Relaxed structures from a DFT study of Ge on Si's site next to a vacancy of Si in Si (Fd-3m)

They can include metastable forms and reference structures, such as a clean host or a free molecule. Learned potentials proposed many of the starting structures, and made any amorphous part.

A periodic cell (GeSi214), relaxed in HSE06:
215
Lattice="16.3327 0 0 0 0 16.3327 0 -16.3327 0" pbc="T T T"
Si 6.154 -15.652 0.68
Si 11.54 -15.653 0.68
Si 3.444 -12.973 0.704
Si 14.247 -12.966 0.658
Si 8.847 -12.919 0.681
Si 0.68 -10.237 0.681
Si 6.117 -10.213 0.686
Si 11.573 -10.209 0.675
Si 3.388 -7.487 0.681
Si 8.844 -7.487 0.681
Si 14.305 -7.486 0.681
Si 6.117 -4.76 0.675
Si 11.572 -4.764 0.686
Si 0.68 -4.735 0.68
Si 8.847 -2.053 0.681
Si 3.444 -1.999 0.656
Si 14.23 -2.024 0.723
Si 2.115 -0.372 1.734
Si 15.575 -14.558 1.774
Si 10.194 -14.288 2.045
Si 2.036 -11.625 2.023
Si 12.92 -11.584 2.044
Si 7.503 -11.548 2.046
Si 4.74 -8.861 2.04
Si 15.66 -8.859 2.037
Si 10.223 -8.836 2.042
Si 2.033 -6.113 2.037
Si 7.468 -6.133 2.041
Si 12.954 -6.111 2.04
Si 4.769 -3.384 2.042
Si 10.19 -3.423 2.047
Si 15.661 -3.351 2.03
Si 7.5 -0.684 2.045
Si 4.844 -14.263 2.069
Si 12.845 -0.709 2.074
Si 0.643 -13.11 3.223
Si 0.723 -1.845 3.205
Si 8.847 -15.652 3.414
Si 14.246 -15.675 3.367
Si 3.444 -15.629 3.36
Si 6.173 -12.903 3.429
Si 11.553 -12.927 3.406
Si 3.381 -10.238 3.396
Si 8.858 -10.188 3.407
Si 14.297 -10.229 3.389
Si 0.68 -7.486 3.398
Si 6.101 -7.491 3.401
Si 11.591 -7.479 3.401
Si 8.834 -4.782 3.407
Si 3.395 -4.74 3.388
Si 14.314 -4.737 3.4
Si 11.517 -2.067 3.434
Si 6.139 -2.044 3.405
Si 2.036 -14.309 4.708
Si 12.92 -14.289 4.749
Si 15.661 -11.667 4.665
Si 2.029 -3.296 4.656
Si 4.768 -0.681 4.745
Si 15.661 -0.663 4.706
Si 7.503 -14.287 4.785
Si 4.763 -11.569 4.764
Si 10.205 -11.56 4.773
Si 2.035 -8.86 4.755
Si 12.947 -8.854 4.761
Si 7.477 -8.84 4.764
Si 4.745 -6.116 4.759
Si 10.215 -6.13 4.764
Si 15.659 -6.114 4.758
Si 7.486 -3.411 4.772
Si 12.931 -3.403 4.764
Si 10.187 -0.685 4.788
Si 0.68 -15.652 6.096
Si 11.573 -15.657 6.124
Si 6.117 -15.647 6.12
Si 3.381 -12.937 6.095
Si 8.858 -12.926 6.144
Si 14.297 -12.944 6.104
Si 0.67 -10.261 6.071
Si 6.119 -10.205 6.128
Si 11.579 -10.206 6.127
Si 3.391 -7.488 6.121
Si 8.846 -7.486 6.124
Si 14.302 -7.484 6.122
Si 6.113 -4.766 6.127
Si 11.574 -4.766 6.128
Si 0.691 -4.707 6.067
Si 3.395 -2.028 6.101
Si 8.832 -2.046 6.145
Si 14.314 -2.034 6.094
Si 4.74 -14.293 7.472
Si 10.223 -14.291 7.496
Si 15.66 -14.295 7.474
Si 2.035 -11.578 7.472
Si 7.477 -11.569 7.492
Si 12.947 -11.572 7.479
Si 15.659 -8.869 7.464
Si 4.756 -8.844 7.489
Si 10.209 -8.848 7.485
Si 2.033 -6.102 7.462
Si 7.484 -6.124 7.485
Si 12.936 -6.127 7.489
Si 4.745 -3.399 7.477
Si 10.215 -3.402 7.492
Si 15.659 -3.394 7.472
Si 2.033 -0.676 7.473
Si 7.468 -0.68 7.494
Si 12.954 -0.679 7.472
Si 3.388 -15.652 8.846
Si 8.844 -15.652 8.846
Si 14.305 -15.652 8.847
Si 0.68 -12.935 8.847
Si 6.101 -12.932 8.841
Si 3.391 -10.212 8.844
Si 8.846 -10.209 8.847
Si 14.302 -10.21 8.849
Si 0.681 -7.486 8.846
Si 6.123 -7.486 8.847
Si 11.57 -7.486 8.847
Si 3.391 -4.76 8.848
Si 8.847 -4.763 8.847
Si 14.302 -4.76 8.844
Si 0.681 -2.037 8.846
Si 11.592 -2.039 8.84
Si 11.591 -12.932 8.854
Si 6.102 -2.04 8.851
Si 2.033 -14.296 10.22
Si 7.468 -14.291 10.2
Si 12.954 -14.292 10.222
Si 4.745 -11.573 10.216
Si 10.215 -11.569 10.203
Si 15.659 -11.575 10.219
Si 2.033 -8.871 10.231
Si 7.484 -8.848 10.209
Si 12.936 -8.844 10.205
Si 4.756 -6.128 10.205
Si 10.209 -6.124 10.209
Si 15.659 -6.104 10.228
Si 2.035 -3.395 10.22
Si 7.478 -3.403 10.201
Si 12.947 -3.399 10.215
Si 4.743 -0.679 10.218
Si 10.221 -0.68 10.196
Si 15.66 -0.676 10.22
Si 8.859 -2.046 11.549
Si 0.68 -15.653 11.597
Si 6.117 -15.658 11.573
Si 11.572 -15.647 11.568
Si 3.395 -12.944 11.593
Si 8.834 -12.926 11.55
Si 14.314 -12.933 11.595
Si 0.691 -10.265 11.626
Si 6.113 -10.206 11.566
Si 11.574 -10.205 11.566
Si 3.391 -7.484 11.572
Si 8.847 -7.486 11.57
Si 14.302 -7.489 11.573
Si 6.12 -4.767 11.565
Si 11.58 -4.766 11.567
Si 0.671 -4.712 11.621
Si 3.386 -2.036 11.593
Si 14.298 -2.028 11.59
Si 4.769 -14.29 12.949
Si 10.19 -14.286 12.909
Si 7.486 -11.56 12.922
Si 12.931 -11.568 12.93
Si 4.745 -8.856 12.934
Si 15.659 -8.861 12.939
Si 10.215 -8.841 12.93
Si 2.035 -6.113 12.938
Si 7.478 -6.132 12.93
Si 12.947 -6.118 12.934
Si 4.765 -3.404 12.929
Si 10.206 -3.412 12.921
Si 7.504 -0.685 12.908
Si 12.918 -0.682 12.942
Si 15.661 -14.303 12.982
Si 2.029 -11.676 13.037
Si 15.662 -3.305 13.027
Si 2.043 -0.663 12.979
Si 3.444 -15.676 14.334
Si 8.847 -15.652 14.28
Si 14.23 -15.609 14.309
Si 6.139 -12.928 14.289
Si 11.517 -12.899 14.266
Si 3.395 -10.232 14.305
Si 8.833 -10.188 14.287
Si 14.314 -10.239 14.298
Si 0.681 -7.487 14.296
Si 6.102 -7.482 14.293
Si 11.592 -7.493 14.293
Si 8.859 -4.784 14.287
Si 3.386 -4.739 14.297
Si 14.298 -4.742 14.305
Si 6.174 -2.069 14.264
Si 11.553 -2.044 14.289
Si 0.723 -13.128 14.488
Si 0.665 -1.876 14.457
Si 7.5 -14.287 15.648
Si 12.845 -14.258 15.624
Si 10.187 -11.545 15.648
Si 7.504 -3.424 15.648
Si 4.845 -0.709 15.624
Si 10.193 -0.684 15.648
Si 4.768 -11.588 15.651
Si 15.661 -11.627 15.67
Si 2.033 -8.86 15.656
Si 12.954 -8.861 15.654
Si 7.468 -8.839 15.653
Si 4.743 -6.115 15.654
Si 10.221 -6.137 15.653
Si 15.66 -6.113 15.656
Si 2.043 -3.354 15.67
Si 12.918 -3.391 15.65
Si 2.115 -14.598 15.96
Ge 15.597 -0.367 15.966

A periodic cell (GeSi214, charge +1, net moment 1 μB), relaxed in HSE06:
215
Lattice="16.3327 0 0 0 0 16.3327 0 -16.3327 0" pbc="T T T"
Ge 0.633 -15.853 0.427
Si 6.133 -15.653 0.679
Si 11.551 -15.669 0.695
Si 3.396 -12.945 0.674
Si 8.847 -12.93 0.682
Si 14.302 -12.925 0.679
Si 0.683 -10.206 0.679
Si 6.117 -10.214 0.679
Si 11.577 -10.209 0.68
Si 3.399 -7.483 0.682
Si 8.846 -7.497 0.683
Si 14.294 -7.483 0.683
Si 0.677 -4.756 0.687
Si 6.136 -4.774 0.683
Si 11.556 -4.773 0.693
Si 3.445 -2.06 0.693
Si 14.257 -2.051 0.69
Si 8.843 -2.047 0.686
Si 15.634 -14.396 1.939
Si 4.761 -14.299 2.032
Si 10.203 -14.289 2.048
Si 2.035 -11.585 2.028
Si 7.482 -11.571 2.04
Si 12.933 -11.571 2.044
Si 4.757 -8.852 2.039
Si 10.211 -8.854 2.043
Si 15.654 -8.847 2.041
Si 2.041 -6.122 2.044
Si 7.488 -6.137 2.046
Si 12.929 -6.128 2.045
Si 10.2 -3.41 2.048
Si 15.643 -3.396 2.034
Si 2.032 -0.735 2.005
Si 7.487 -0.682 2.045
Si 12.918 -0.694 2.047
Si 4.789 -3.421 2.055
Si 0.674 -12.996 3.334
Si 3.38 -15.658 3.369
Si 8.846 -15.656 3.407
Si 14.288 -15.67 3.388
Si 6.12 -12.934 3.399
Si 11.572 -12.933 3.402
Si 3.395 -10.218 3.397
Si 8.846 -10.213 3.403
Si 14.296 -10.212 3.4
Si 0.68 -7.485 3.403
Si 6.12 -7.494 3.404
Si 11.571 -7.492 3.406
Si 3.406 -4.768 3.406
Si 8.842 -4.772 3.41
Si 14.285 -4.765 3.403
Si 0.677 -2.055 3.399
Si 11.556 -2.054 3.412
Si 6.133 -2.045 3.409
Si 2.034 -14.304 4.743
Si 15.656 -11.605 4.726
Si 4.749 -0.687 4.746
Si 7.483 -14.294 4.762
Si 12.937 -14.296 4.754
Si 4.762 -11.572 4.759
Si 10.209 -11.572 4.763
Si 2.04 -8.851 4.76
Si 12.934 -8.853 4.766
Si 7.487 -8.85 4.764
Si 4.763 -6.13 4.768
Si 10.211 -6.129 4.769
Si 15.651 -6.126 4.765
Si 2.042 -3.41 4.764
Si 7.487 -3.407 4.775
Si 12.929 -3.405 4.767
Si 10.203 -0.684 4.771
Si 15.654 -0.687 4.756
Si 0.679 -15.657 6.117
Si 6.116 -15.655 6.114
Si 11.576 -15.657 6.118
Si 3.396 -12.935 6.11
Si 8.848 -12.933 6.122
Si 14.295 -12.936 6.115
Si 0.678 -10.224 6.106
Si 6.124 -10.21 6.122
Si 11.57 -10.211 6.125
Si 3.399 -7.489 6.127
Si 8.846 -7.488 6.127
Si 14.291 -7.489 6.129
Si 0.679 -4.766 6.126
Si 6.12 -4.766 6.131
Si 11.571 -4.767 6.131
Si 3.399 -2.044 6.121
Si 8.846 -2.045 6.137
Si 14.294 -2.044 6.122
Si 4.761 -14.291 7.475
Si 10.217 -14.294 7.478
Si 15.657 -14.291 7.479
Si 2.043 -11.568 7.476
Si 7.489 -11.569 7.482
Si 12.938 -11.571 7.481
Si 4.766 -8.846 7.484
Si 10.211 -8.848 7.487
Si 15.658 -8.849 7.488
Si 2.04 -6.122 7.489
Si 7.487 -6.124 7.489
Si 12.935 -6.126 7.493
Si 4.758 -3.401 7.49
Si 10.213 -3.404 7.495
Si 15.654 -3.402 7.486
Si 2.042 -0.68 7.482
Si 7.479 -0.682 7.488
Si 12.935 -0.682 7.483
Si 3.405 -15.651 8.84
Si 8.857 -15.651 8.841
Si 14.298 -15.653 8.84
Si 0.684 -12.929 8.839
Si 6.125 -12.929 8.837
Si 11.573 -12.929 8.842
Si 3.402 -10.203 8.84
Si 8.848 -10.207 8.846
Si 14.292 -10.209 8.849
Si 6.125 -7.484 8.848
Si 11.57 -7.486 8.85
Si 0.683 -2.04 8.846
Si 0.679 -7.466 8.862
Si 3.396 -4.759 8.855
Si 8.848 -4.764 8.851
Si 14.297 -4.76 8.853
Si 6.117 -2.041 8.854
Si 11.581 -2.041 8.852
Si 2.054 -14.28 10.197
Si 7.496 -14.288 10.194
Si 12.938 -14.295 10.204
Si 4.769 -11.561 10.199
Si 10.216 -11.566 10.206
Si 15.664 -11.569 10.207
Si 2.044 -8.836 10.204
Si 7.49 -8.843 10.208
Si 12.938 -8.841 10.21
Si 4.763 -6.12 10.21
Si 10.211 -6.123 10.212
Si 15.657 -6.086 10.245
Si 2.037 -3.39 10.223
Si 7.484 -3.401 10.209
Si 12.939 -3.403 10.217
Si 4.758 -0.673 10.215
Si 10.215 -0.688 10.212
Si 15.658 -0.675 10.205
Si 0.702 -15.653 11.552
Si 6.142 -15.649 11.554
Si 11.573 -15.636 11.573
Si 3.414 -12.922 11.56
Si 8.849 -12.924 11.562
Si 14.282 -12.926 11.566
Si 0.685 -10.196 11.563
Si 6.126 -10.2 11.567
Si 11.574 -10.203 11.568
Si 3.398 -7.472 11.572
Si 8.849 -7.483 11.572
Si 14.296 -7.475 11.575
Si 6.123 -4.761 11.572
Si 11.574 -4.762 11.573
Si 0.677 -4.696 11.635
Si 3.397 -2.038 11.584
Si 8.848 -2.043 11.57
Si 14.311 -2.038 11.574
Si 4.801 -14.271 12.904
Si 10.203 -14.292 12.932
Si 15.706 -14.279 12.92
Si 2.055 -11.551 12.913
Si 7.495 -11.557 12.927
Si 12.938 -11.564 12.934
Si 4.763 -8.837 12.929
Si 10.218 -8.838 12.933
Si 15.657 -8.839 12.929
Si 2.036 -6.106 12.942
Si 7.485 -6.122 12.932
Si 12.942 -6.11 12.936
Si 4.763 -3.395 12.936
Si 10.205 -3.407 12.929
Si 7.488 -0.68 12.926
Si 12.928 -0.722 12.938
Si 15.657 -3.288 13.047
Si 2.051 -0.645 12.955
Si 14.198 -15.536 14.185
Si 8.842 -15.653 14.292
Si 3.458 -15.629 14.262
Si 0.705 -12.903 14.284
Si 6.139 -12.919 14.287
Si 11.569 -12.931 14.275
Si 3.406 -10.2 14.289
Si 8.856 -10.201 14.289
Si 14.298 -10.2 14.292
Si 0.68 -7.478 14.296
Si 6.117 -7.475 14.293
Si 11.579 -7.476 14.295
Si 8.848 -4.767 14.294
Si 3.384 -4.733 14.295
Si 14.296 -4.743 14.31
Si 11.554 -2.054 14.309
Si 6.132 -2.04 14.292
Si 0.68 -1.849 14.444
Si 2.063 -14.302 15.593
Si 4.758 -11.576 15.643
Si 15.658 -11.565 15.646
Si 4.775 -0.677 15.65
Si 7.488 -14.287 15.651
Si 12.921 -14.292 15.697
Si 10.213 -11.57 15.66
Si 2.042 -8.843 15.651
Si 7.479 -8.849 15.653
Si 12.935 -8.843 15.653
Si 4.75 -6.109 15.658
Si 10.203 -6.132 15.655
Si 15.654 -6.118 15.658
Si 2.025 -3.358 15.685
Si 7.488 -3.406 15.653
Si 12.919 -3.408 15.666
Si 10.196 -0.682 15.654

A periodic cell (GeSi214, charge -2), relaxed in HSE06:
215
Lattice="16.3327 0 0 0 0 16.3327 0 -16.3327 0" pbc="T T T"
Si 0.703 -15.889 0.458
Si 14.5 -2.086 0.472
Si 11.637 -15.687 0.643
Si 14.327 -13.002 0.644
Si 6.124 -15.656 0.68
Si 3.4 -12.929 0.681
Si 8.872 -12.949 0.672
Si 0.68 -10.216 0.674
Si 6.13 -10.213 0.68
Si 11.588 -10.234 0.673
Si 3.401 -7.48 0.683
Si 8.847 -7.496 0.681
Si 14.294 -7.482 0.678
Si 0.696 -4.757 0.702
Si 6.119 -4.762 0.684
Si 11.558 -4.772 0.684
Si 3.391 -2.054 0.696
Si 8.853 -2.042 0.675
Si 15.724 -14.43 1.903
Si 13.064 -0.748 1.907
Si 4.766 -14.29 2.043
Si 10.254 -14.322 2.01
Si 2.045 -11.573 2.041
Si 7.503 -11.581 2.032
Si 12.962 -11.616 2.01
Si 10.218 -8.866 2.033
Si 15.653 -8.852 2.036
Si 4.767 -8.847 2.039
Si 2.041 -6.133 2.049
Si 7.485 -6.129 2.04
Si 12.927 -6.13 2.045
Si 4.767 -3.401 2.044
Si 10.209 -3.407 2.042
Si 15.638 -3.428 2.04
Si 2.059 -0.667 2.035
Si 7.492 -0.682 2.039
Si 14.328 -15.687 3.334
Si 0.681 -12.999 3.334
Si 11.638 -2.045 3.334
Si 3.406 -15.651 3.41
Si 8.874 -15.661 3.384
Si 6.135 -12.934 3.398
Si 11.587 -12.948 3.384
Si 3.401 -10.206 3.406
Si 8.853 -10.216 3.399
Si 14.299 -10.234 3.383
Si 0.68 -7.492 3.407
Si 6.123 -7.485 3.408
Si 11.571 -7.498 3.4
Si 3.404 -4.765 3.405
Si 8.843 -4.763 3.407
Si 14.288 -4.772 3.413
Si 0.687 -2.05 3.378
Si 6.128 -2.042 3.406
Si 12.962 -14.322 4.718
Si 15.668 -11.607 4.726
Si 10.249 -0.697 4.723
Si 15.663 -0.692 4.746
Si 2.045 -14.29 4.761
Si 7.504 -14.3 4.751
Si 4.77 -11.569 4.761
Si 10.221 -11.583 4.75
Si 7.489 -8.85 4.763
Si 12.939 -8.866 4.753
Si 2.041 -8.845 4.772
Si 4.76 -6.121 4.774
Si 10.208 -6.131 4.763
Si 15.651 -6.131 4.77
Si 2.038 -3.401 4.761
Si 7.482 -3.403 4.772
Si 12.929 -3.407 4.762
Si 4.766 -0.68 4.768
Si 0.681 -15.657 6.118
Si 6.134 -15.652 6.121
Si 11.588 -15.661 6.098
Si 3.401 -12.923 6.126
Si 8.854 -12.934 6.117
Si 14.3 -12.949 6.099
Si 0.676 -10.215 6.115
Si 6.123 -10.204 6.128
Si 11.572 -10.216 6.118
Si 3.393 -7.476 6.141
Si 8.843 -7.485 6.129
Si 14.29 -7.496 6.125
Si 0.678 -4.76 6.13
Si 6.112 -4.755 6.143
Si 11.564 -4.763 6.128
Si 3.397 -2.04 6.129
Si 8.861 -2.038 6.111
Si 14.296 -2.042 6.119
Si 4.768 -14.291 7.483
Si 10.221 -14.3 7.468
Si 15.654 -14.296 7.482
Si 2.041 -11.556 7.487
Si 7.489 -11.57 7.482
Si 12.94 -11.581 7.469
Si 10.209 -8.85 7.483
Si 4.76 -8.839 7.494
Si 15.656 -8.836 7.5
Si 2.033 -6.109 7.51
Si 7.477 -6.121 7.494
Si 12.932 -6.129 7.486
Si 4.744 -3.395 7.512
Si 10.199 -3.403 7.49
Si 15.652 -3.397 7.494
Si 2.036 -0.68 7.493
Si 7.483 -0.684 7.488
Si 12.933 -0.682 7.48
Si 8.851 -15.652 8.838
Si 14.291 -15.656 8.848
Si 3.404 -15.647 8.848
Si 0.682 -12.922 8.839
Si 6.123 -12.923 8.848
Si 11.573 -12.934 8.837
Si 8.843 -10.204 8.848
Si 14.292 -10.213 8.842
Si 11.563 -7.485 8.849
Si 11.566 -2.042 8.844
Si 3.393 -10.188 8.86
Si 6.11 -7.472 8.861
Si 0.663 -7.443 8.891
Si 8.829 -4.755 8.859
Si 14.288 -4.762 8.853
Si 3.369 -4.736 8.89
Si 0.67 -2.03 8.866
Si 6.097 -2.025 8.875
Si 2.041 -14.282 10.195
Si 7.489 -14.291 10.203
Si 12.929 -14.29 10.206
Si 4.759 -11.557 10.213
Si 10.21 -11.569 10.202
Si 15.652 -11.569 10.208
Si 2.032 -8.82 10.23
Si 7.478 -8.839 10.212
Si 12.933 -8.847 10.205
Si 4.744 -6.107 10.227
Si 10.197 -6.121 10.212
Si 7.46 -3.395 10.227
Si 12.927 -3.401 10.204
Si 10.204 -0.68 10.205
Si 15.642 -0.671 10.23
Si 15.653 -6.047 10.285
Si 2.008 -3.369 10.274
Si 4.711 -0.679 10.26
Si 11.562 -15.651 11.565
Si 0.692 -15.628 11.56
Si 6.124 -15.647 11.568
Si 3.404 -12.928 11.567
Si 8.846 -12.923 11.57
Si 14.29 -12.929 11.571
Si 0.678 -10.205 11.576
Si 6.112 -10.188 11.579
Si 11.566 -10.206 11.571
Si 8.83 -7.476 11.579
Si 14.289 -7.48 11.57
Si 3.368 -7.435 11.604
Si 11.566 -4.765 11.568
Si 6.081 -4.736 11.602
Si 14.276 -2.054 11.581
Si 8.843 -2.04 11.574
Si 0.606 -4.609 11.721
Si 3.299 -1.982 11.673
Si 4.776 -14.282 12.931
Si 10.21 -14.29 12.927
Si 15.639 -14.312 12.914
Si 2.037 -11.577 12.934
Si 7.485 -11.556 12.93
Si 12.93 -11.573 12.927
Si 4.741 -8.82 12.94
Si 10.2 -8.845 12.93
Si 15.652 -8.839 12.937
Si 7.461 -6.109 12.939
Si 12.923 -6.133 12.931
Si 10.211 -3.401 12.933
Si 7.479 -0.68 12.935
Si 12.937 -0.667 12.913
Si 2.002 -6.047 12.97
Si 4.697 -3.369 12.964
Si 15.613 -3.161 13.179
Ge 1.801 -0.701 13.171
Si 14.514 -15.889 14.268
Si 8.853 -15.657 14.291
Si 3.412 -15.628 14.28
Si 0.688 -12.964 14.284
Si 11.638 -12.999 14.29
Si 6.133 -12.922 14.289
Si 3.395 -10.205 14.293
Si 8.857 -10.215 14.296
Si 14.297 -10.216 14.291
Si 0.668 -7.464 14.304
Si 11.565 -7.492 14.292
Si 6.081 -7.443 14.309
Si 8.842 -4.76 14.293
Si 14.269 -4.757 14.275
Si 6.105 -2.03 14.302
Si 11.593 -2.05 14.284
Si 3.251 -4.609 14.365
Si 16.243 -1.372 15.061
Si 13.068 -14.43 15.58
Si 10.246 -11.607 15.636
Si 15.665 -11.592 15.639
Si 7.471 -8.836 15.648
Si 10.226 -0.692 15.641
Si 2.058 -14.312 15.665
Si 7.489 -14.296 15.651
Si 4.763 -11.569 15.652
Si 12.935 -8.852 15.651
Si 2.035 -8.839 15.653
Si 10.201 -6.131 15.653
Si 15.643 -6.097 15.661
Si 4.687 -6.047 15.651
Si 7.478 -3.397 15.652
Si 12.932 -3.428 15.666
Si 1.793 -3.161 15.691
Si 4.742 -0.671 15.662

A periodic cell (GeSi214, charge -1, net moment 3 μB), relaxed in HSE06:
215
Lattice="16.3327 0 0 0 0 16.3327 0 -16.3327 0" pbc="T T T"
Si 0.681 -15.654 0.681
Si 6.121 -15.655 0.683
Si 11.569 -15.654 0.679
Si 3.4 -12.933 0.683
Si 8.846 -12.931 0.681
Si 14.293 -12.931 0.679
Si 0.681 -10.209 0.681
Si 6.124 -10.208 0.681
Si 11.57 -10.207 0.68
Si 3.401 -7.486 0.679
Si 8.847 -7.485 0.68
Si 14.294 -7.483 0.679
Si 0.681 -4.761 0.68
Si 6.123 -4.762 0.679
Si 11.572 -4.761 0.679
Si 3.4 -2.042 0.681
Si 8.846 -2.041 0.681
Si 14.294 -2.041 0.68
Si 4.758 -14.297 2.049
Si 10.207 -14.293 2.043
Si 15.652 -14.293 2.044
Si 2.038 -11.575 2.047
Si 7.484 -11.571 2.043
Si 12.931 -11.569 2.042
Si 4.762 -8.848 2.042
Si 10.209 -8.846 2.042
Si 15.654 -8.844 2.043
Si 2.041 -6.125 2.041
Si 7.485 -6.124 2.042
Si 12.934 -6.121 2.044
Si 4.762 -3.403 2.044
Si 10.211 -3.401 2.043
Si 15.655 -3.4 2.045
Si 2.039 -0.683 2.046
Si 7.48 -0.684 2.047
Si 12.93 -0.681 2.041
Si 3.396 -15.658 3.416
Si 8.844 -15.655 3.406
Si 14.291 -15.656 3.403
Si 0.682 -12.943 3.415
Si 6.122 -12.933 3.406
Si 11.569 -12.931 3.404
Si 3.4 -10.211 3.406
Si 8.846 -10.208 3.403
Si 14.293 -10.207 3.404
Si 0.679 -7.479 3.409
Si 6.124 -7.486 3.404
Si 11.571 -7.484 3.403
Si 3.399 -4.764 3.403
Si 8.848 -4.762 3.404
Si 14.295 -4.76 3.41
Si 0.68 -2.042 3.414
Si 6.112 -2.04 3.415
Si 11.576 -2.043 3.409
Si 2.028 -14.318 4.79
Si 7.479 -14.297 4.769
Si 12.931 -14.292 4.764
Si 4.758 -11.576 4.769
Si 10.207 -11.57 4.766
Si 15.652 -11.571 4.766
Si 2.041 -8.845 4.766
Si 7.485 -8.848 4.766
Si 12.933 -8.843 4.767
Si 4.763 -6.124 4.764
Si 10.212 -6.122 4.767
Si 15.66 -6.109 4.779
Si 2.045 -3.407 4.772
Si 7.484 -3.403 4.766
Si 12.946 -3.395 4.779
Si 4.737 -0.694 4.79
Si 10.21 -0.681 4.766
Si 15.648 -0.677 4.772
Si 6.112 -15.659 6.131
Si 11.574 -15.656 6.128
Si 3.396 -12.943 6.131
Si 8.844 -12.933 6.127
Si 14.291 -12.931 6.128
Si 0.681 -10.208 6.127
Si 6.121 -10.211 6.127
Si 11.569 -10.206 6.126
Si 3.399 -7.48 6.128
Si 8.849 -7.486 6.126
Si 14.295 -7.477 6.127
Si 6.124 -4.764 6.128
Si 11.578 -4.76 6.127
Si 8.846 -2.042 6.127
Si 0.677 -15.692 6.164
Si 0.671 -4.73 6.154
Si 14.325 -2.051 6.154
Si 3.363 -2.045 6.164
Si 4.737 -14.318 7.499
Si 10.21 -14.293 7.486
Si 15.648 -14.299 7.482
Si 2.039 -11.574 7.489
Si 7.48 -11.575 7.489
Si 12.93 -11.568 7.486
Si 4.761 -8.845 7.486
Si 10.211 -8.843 7.488
Si 15.655 -8.843 7.487
Si 2.042 -6.11 7.486
Si 7.486 -6.125 7.486
Si 12.95 -6.105 7.493
Si 4.755 -3.407 7.482
Si 10.212 -3.4 7.487
Si 7.481 -0.683 7.489
Si 12.945 -0.68 7.486
Si 15.742 -3.313 7.559
Ge 1.854 -0.868 7.673
Si 8.846 -15.654 8.847
Si 0.68 -12.941 8.847
Si 6.112 -12.943 8.845
Si 11.576 -12.937 8.848
Si 3.4 -10.208 8.847
Si 8.846 -10.209 8.846
Si 14.294 -10.207 8.846
Si 0.682 -7.476 8.845
Si 6.118 -7.479 8.848
Si 11.579 -7.476 8.844
Si 8.848 -4.761 8.846
Si 14.332 -4.722 8.831
Si 6.114 -2.042 8.847
Si 11.579 -2.04 8.845
Si 3.363 -15.692 8.85
Si 14.325 -15.682 8.856
Si 3.373 -4.73 8.856
Si 1.968 -3.313 10.118
Si 15.742 -0.754 10.118
Si 2.045 -14.299 10.212
Si 7.484 -14.293 10.208
Si 12.946 -14.307 10.2
Si 4.762 -11.571 10.208
Si 10.211 -11.571 10.206
Si 15.655 -11.573 10.205
Si 2.04 -8.843 10.205
Si 7.484 -8.844 10.206
Si 12.934 -8.842 10.207
Si 4.748 -6.109 10.2
Si 10.213 -6.121 10.207
Si 15.656 -6.107 10.204
Si 7.482 -3.4 10.205
Si 12.948 -3.399 10.204
Si 4.755 -0.677 10.212
Si 10.212 -0.682 10.205
Si 0.671 -15.682 11.535
Si 0.696 -4.722 11.527
Si 3.373 -2.051 11.535
Si 14.332 -2.026 11.527
Si 6.124 -15.656 11.569
Si 11.578 -15.655 11.565
Si 3.399 -12.931 11.569
Si 8.848 -12.931 11.567
Si 14.295 -12.937 11.565
Si 0.681 -10.207 11.566
Si 6.123 -10.207 11.567
Si 11.572 -10.207 11.566
Si 3.4 -7.477 11.565
Si 8.848 -7.483 11.566
Si 14.298 -7.477 11.562
Si 6.118 -4.76 11.565
Si 11.578 -4.757 11.562
Si 8.848 -2.041 11.566
Si 4.763 -14.292 12.929
Si 10.212 -14.294 12.927
Si 15.66 -14.307 12.914
Si 2.041 -11.568 12.93
Si 7.485 -11.569 12.929
Si 12.934 -11.572 12.926
Si 4.761 -8.843 12.927
Si 10.209 -8.846 12.928
Si 15.653 -8.842 12.926
Si 2.035 -6.105 12.91
Si 7.483 -6.121 12.926
Si 12.933 -6.122 12.927
Si 4.748 -3.395 12.914
Si 10.213 -3.401 12.926
Si 15.656 -3.399 12.912
Si 2.042 -0.68 12.915
Si 7.486 -0.681 12.93
Si 12.95 -0.688 12.91
Si 3.399 -15.656 14.286
Si 8.849 -15.654 14.291
Si 14.295 -15.655 14.282
Si 0.679 -12.937 14.284
Si 6.124 -12.931 14.291
Si 11.571 -12.931 14.289
Si 3.401 -10.206 14.291
Si 8.847 -10.207 14.29
Si 14.294 -10.207 14.288
Si 0.683 -7.476 14.281
Si 6.124 -7.484 14.289
Si 11.572 -7.483 14.288
Si 3.4 -4.76 14.282
Si 8.848 -4.761 14.288
Si 14.298 -4.757 14.282
Si 0.682 -2.04 14.281
Si 6.118 -2.043 14.284
Si 11.579 -2.039 14.281
Si 12.933 -14.294 15.648
Si 15.654 -11.571 15.649
Si 2.04 -8.843 15.649
Si 4.761 -6.122 15.648
Si 15.653 -6.121 15.647
Si 2.04 -3.4 15.648
Si 7.484 -3.401 15.649
Si 12.934 -3.401 15.647
Si 10.211 -0.683 15.649
Si 15.655 -0.682 15.648
Si 2.041 -14.294 15.65
Si 7.485 -14.293 15.653
Si 4.762 -11.57 15.653
Si 10.209 -11.57 15.651
Si 7.485 -8.846 15.651
Si 12.932 -8.846 15.651
Si 10.209 -6.123 15.651
Si 4.761 -0.681 15.65
